Relaxed structures from a DFT study of HF adsorbed on W(110), with half a layer of O in threefold hollows (2×1)

They can include metastable forms and reference structures, such as a clean host or a free molecule. Learned potentials proposed many of the starting structures, and made any amorphous part.

A slab (FHO8W64), relaxed in r2SCAN+rVV10 with the first 32 atoms held:
74
Lattice="10.9511 0 0 -3.6504 10.3248 0 0 0 25" pbc="T T F"
W 0.913 1.291 5
W 3.65 1.291 5
W 6.388 1.291 5
W 9.126 1.291 5
W 0 3.872 5
W 2.738 3.872 5
W 5.476 3.872 5
W 8.213 3.872 5
W -0.913 6.453 5
W 1.825 6.453 5
W 4.563 6.453 5
W 7.301 6.453 5
W -1.825 9.034 5
W 0.913 9.034 5
W 3.65 9.034 5
W 6.388 9.034 5
W 0 0 7.235
W 2.738 0 7.235
W 5.476 0 7.235
W 8.213 0 7.235
W -0.913 2.581 7.235
W 1.825 2.581 7.235
W 4.563 2.581 7.235
W 7.301 2.581 7.235
W -1.825 5.162 7.235
W 0.913 5.162 7.235
W 3.65 5.162 7.235
W 6.388 5.162 7.235
W -2.738 7.744 7.235
W 0 7.744 7.235
W 2.738 7.744 7.235
W 5.476 7.744 7.235
W 0.904 1.299 9.498
W 3.636 1.306 9.471
W 6.374 1.306 9.505
W 9.106 1.301 9.458
W -0.008 3.881 9.496
W 2.726 3.88 9.464
W 5.466 3.881 9.508
W 8.195 3.884 9.458
W -0.922 6.462 9.498
W 1.808 6.463 9.459
W 4.555 6.464 9.497
W 7.285 6.471 9.454
W -1.834 9.045 9.498
W 0.894 9.043 9.459
W 3.638 9.045 9.5
W 6.368 9.048 9.462
W 5.376 0.066 11.66
W 10.844 0.079 11.663
W 1.819 2.549 11.706
W 4.43 2.635 11.709
W 7.319 2.556 11.71
W 9.927 2.665 11.66
W 0.932 5.136 11.715
W 3.557 5.243 11.654
W 6.41 5.152 11.705
W 9.034 5.249 11.656
W 0.017 7.715 11.715
W 5.488 7.721 11.717
W 2.639 7.825 11.664
W 8.113 7.826 11.661
W -0.903 10.291 11.712
W 4.572 10.303 11.719
O 1.335 0.904 12.852
O 6.798 0.908 12.861
O 0.419 3.483 12.851
O 5.997 3.538 12.902
O -0.489 6.067 12.855
O 4.989 6.068 12.855
O -1.406 8.645 12.852
O 4.069 8.651 12.859
F 4.265 2.444 14.112
H 5.083 2.965 14.054

A slab (FHO8W64), relaxed in r2SCAN+rVV10 with the first 32 atoms held:
74
Lattice="10.9511 0 0 -3.6504 10.3248 0 0 0 25" pbc="T T F"
W 0.913 1.291 5
W 3.65 1.291 5
W 6.388 1.291 5
W 9.126 1.291 5
W 0 3.872 5
W 2.738 3.872 5
W 5.476 3.872 5
W 8.213 3.872 5
W -0.913 6.453 5
W 1.825 6.453 5
W 4.563 6.453 5
W 7.301 6.453 5
W -1.825 9.034 5
W 0.913 9.034 5
W 3.65 9.034 5
W 6.388 9.034 5
W 0 0 7.235
W 2.738 0 7.235
W 5.476 0 7.235
W 8.213 0 7.235
W -0.913 2.581 7.235
W 1.825 2.581 7.235
W 4.563 2.581 7.235
W 7.301 2.581 7.235
W -1.825 5.162 7.235
W 0.913 5.162 7.235
W 3.65 5.162 7.235
W 6.388 5.162 7.235
W -2.738 7.744 7.235
W 0 7.744 7.235
W 2.738 7.744 7.235
W 5.476 7.744 7.235
W 0.904 1.302 9.498
W 3.631 1.3 9.459
W 6.376 1.301 9.5
W 9.105 1.304 9.462
W -0.009 3.88 9.498
W 2.724 3.887 9.471
W 5.461 3.887 9.505
W 8.194 3.882 9.458
W -0.921 6.462 9.496
W 1.813 6.462 9.464
W 4.553 6.463 9.508
W 7.283 6.466 9.458
W -1.834 9.044 9.498
W 0.896 9.044 9.459
W 3.642 9.046 9.498
W 6.372 9.052 9.454
W 5.377 0.081 11.664
W 10.851 0.082 11.661
W 1.834 2.547 11.712
W 4.463 2.647 11.66
W 7.309 2.559 11.719
W 9.931 2.66 11.663
W 0.906 5.13 11.706
W 6.406 5.137 11.71
W 3.518 5.217 11.709
W 9.015 5.246 11.66
W 0.02 7.717 11.715
W 5.498 7.733 11.706
W 2.645 7.825 11.654
W 8.122 7.83 11.656
W -0.896 10.297 11.715
W 4.575 10.302 11.717
O 1.332 0.902 12.852
O 6.807 0.907 12.859
O 0.422 3.485 12.852
O 5.885 3.489 12.861
O -0.493 6.065 12.851
O 5.084 6.119 12.902
O -1.401 8.648 12.855
O 4.077 8.649 12.856
F 3.352 5.025 14.113
H 4.17 5.544 14.056

A slab (FHO8W64), relaxed in rev-vdW-DF2 with the first 32 atoms held:
74
Lattice="10.9873 0 0 -3.6624 10.3589 0 0 0 25.0825" pbc="T T F"
W 0.916 1.295 5.017
W 3.662 1.295 5.017
W 6.409 1.295 5.017
W 9.156 1.295 5.017
W 0 3.885 5.017
W 2.747 3.885 5.017
W 5.494 3.885 5.017
W 8.24 3.885 5.017
W -0.916 6.474 5.017
W 1.831 6.474 5.017
W 4.578 6.474 5.017
W 7.325 6.474 5.017
W -1.831 9.064 5.017
W 0.916 9.064 5.017
W 3.662 9.064 5.017
W 6.409 9.064 5.017
W 0 0 7.259
W 2.747 0 7.259
W 5.494 0 7.259
W 8.24 0 7.259
W -0.916 2.59 7.259
W 1.831 2.59 7.259
W 4.578 2.59 7.259
W 7.325 2.59 7.259
W -1.831 5.179 7.259
W 0.916 5.179 7.259
W 3.662 5.179 7.259
W 6.409 5.179 7.259
W -2.747 7.77 7.259
W 0 7.77 7.259
W 2.747 7.77 7.259
W 5.494 7.77 7.259
W 0.906 1.306 9.528
W 3.643 1.306 9.488
W 6.396 1.305 9.529
W 9.135 1.309 9.49
W -0.01 3.893 9.527
W 2.731 3.901 9.498
W 5.479 3.899 9.533
W 8.22 3.896 9.487
W -0.925 6.484 9.525
W 1.817 6.485 9.492
W 4.566 6.483 9.538
W 7.306 6.489 9.487
W -1.842 9.074 9.527
W 0.898 9.076 9.488
W 3.653 9.075 9.527
W 6.392 9.083 9.483
W 5.39 0.088 11.702
W 10.882 0.089 11.698
W 1.835 2.562 11.745
W 7.328 2.572 11.749
W 4.473 2.664 11.698
W 9.96 2.675 11.699
W 0.905 5.152 11.738
W 3.527 5.244 11.738
W 6.421 5.159 11.742
W 9.041 5.27 11.698
W 0.014 7.748 11.746
W 5.509 7.763 11.739
W 2.649 7.857 11.692
W 8.143 7.863 11.694
W -0.905 10.336 11.747
W 4.585 10.341 11.748
O 1.338 0.91 12.897
O 6.832 0.915 12.902
O 0.423 3.502 12.896
O 5.909 3.505 12.903
O -0.494 6.09 12.895
O 5.09 6.138 12.941
O -1.404 8.682 12.899
O 4.091 8.683 12.9
H 4.164 5.585 14.147
F 3.336 5.074 14.234

A slab (FHO8W64), relaxed in vdW-DF2 with the first 32 atoms held:
74
Lattice="11.2424 0 0 -3.7475 10.5994 0 0 0 25.665" pbc="T T F"
W 0.937 1.325 5.133
W 3.747 1.325 5.133
W 6.558 1.325 5.133
W 9.369 1.325 5.133
W 0 3.975 5.133
W 2.811 3.975 5.133
W 5.622 3.975 5.133
W 8.431 3.975 5.133
W -0.937 6.625 5.133
W 1.873 6.625 5.133
W 4.684 6.625 5.133
W 7.495 6.625 5.133
W -1.874 9.274 5.133
W 0.937 9.274 5.133
W 3.747 9.274 5.133
W 6.558 9.274 5.133
W 0 0 7.428
W 2.811 0 7.428
W 5.622 0 7.428
W 8.431 0 7.428
W -0.937 2.65 7.428
W 1.873 2.65 7.428
W 4.684 2.65 7.428
W 7.495 2.65 7.428
W -1.874 5.299 7.428
W 0.937 5.299 7.428
W 3.747 5.299 7.428
W 6.558 5.299 7.428
W -2.811 7.95 7.428
W 0 7.95 7.428
W 2.811 7.95 7.428
W 5.622 7.95 7.428
W 3.728 1.338 9.712
W 9.349 1.338 9.711
W 2.792 3.988 9.713
W 8.412 3.987 9.71
W 1.854 6.639 9.71
W 7.475 6.638 9.711
W 0.918 9.288 9.711
W 6.539 9.289 9.709
W 0.929 1.336 9.754
W 6.549 1.335 9.754
W -0.008 3.984 9.753
W 5.613 3.985 9.755
W -0.945 6.634 9.752
W 4.676 6.634 9.756
W -1.882 9.284 9.753
W 3.739 9.285 9.754
W 5.506 0.092 11.975
W 11.126 0.089 11.974
W 1.903 2.617 12.028
W 7.523 2.621 12.027
W 4.57 2.737 11.977
W 10.187 2.738 11.974
W 0.962 5.267 12.025
W 6.588 5.27 12.026
W 3.621 5.386 11.968
W 9.249 5.39 11.973
W 0.03 7.918 12.026
W 5.653 7.924 12.024
W 2.697 8.039 11.973
W 8.318 8.042 11.974
W -0.907 10.569 12.027
W 4.713 10.569 12.027
O 1.374 0.923 13.176
O 6.998 0.925 13.178
O 0.436 3.574 13.173
O 6.057 3.575 13.18
O -0.5 6.223 13.174
O 5.149 6.229 13.205
O -1.435 8.873 13.177
O 4.188 8.872 13.181
H 4.288 5.875 14.784
F 3.519 5.519 15.212

A slab (FHO8W64), relaxed in RPBE with the first 32 atoms held:
74
Lattice="11.0749 0 0 -3.6916 10.4415 0 0 0 25.2825" pbc="T T F"
W 0.923 1.306 5.056
W 3.691 1.306 5.056
W 6.46 1.306 5.056
W 9.229 1.306 5.056
W 0 3.916 5.056
W 2.769 3.916 5.056
W 5.538 3.916 5.056
W 8.306 3.916 5.056
W -0.923 6.526 5.056
W 1.846 6.526 5.056
W 4.615 6.526 5.056
W 7.383 6.526 5.056
W -1.846 9.136 5.056
W 0.923 9.136 5.056
W 3.691 9.136 5.056
W 6.46 9.136 5.056
W 0 0 7.317
W 2.769 0 7.317
W 5.538 0 7.317
W 8.306 0 7.317
W -0.923 2.61 7.317
W 1.846 2.61 7.317
W 4.615 2.61 7.317
W 7.384 2.61 7.317
W -1.846 5.22 7.317
W 0.923 5.22 7.317
W 3.691 5.22 7.317
W 6.46 5.22 7.317
W -2.769 7.831 7.317
W 0 7.831 7.317
W 2.769 7.831 7.317
W 5.538 7.831 7.317
W 0.913 1.315 9.606
W 3.672 1.318 9.568
W 6.45 1.315 9.605
W 9.21 1.318 9.567
W -0.01 3.925 9.605
W 2.75 3.928 9.568
W 5.527 3.926 9.607
W 8.287 3.928 9.567
W -0.933 6.536 9.605
W 1.826 6.539 9.566
W 4.605 6.536 9.607
W 7.364 6.539 9.567
W -1.856 9.146 9.606
W 0.904 9.149 9.567
W 3.681 9.147 9.605
W 6.441 9.149 9.566
W 5.436 0.091 11.789
W 10.973 0.089 11.789
W 1.857 2.586 11.844
W 7.394 2.588 11.842
W 4.514 2.701 11.791
W 10.05 2.7 11.789
W 0.935 5.196 11.843
W 6.471 5.198 11.843
W 3.585 5.311 11.785
W 9.126 5.311 11.789
W 0.011 7.807 11.842
W 5.549 7.811 11.84
W 2.668 7.92 11.789
W 8.205 7.921 11.791
W -0.911 10.418 11.843
W 4.625 10.417 11.843
O 1.355 0.915 13.002
O 6.895 0.916 13.002
O 0.432 3.525 13.002
O 5.972 3.526 13.003
O -0.489 6.135 13.001
O 5.055 6.132 13.031
O -1.412 8.746 13.003
O 4.128 8.747 13.003
H 4.902 6.164 14.882
F 4.801 6.171 15.819
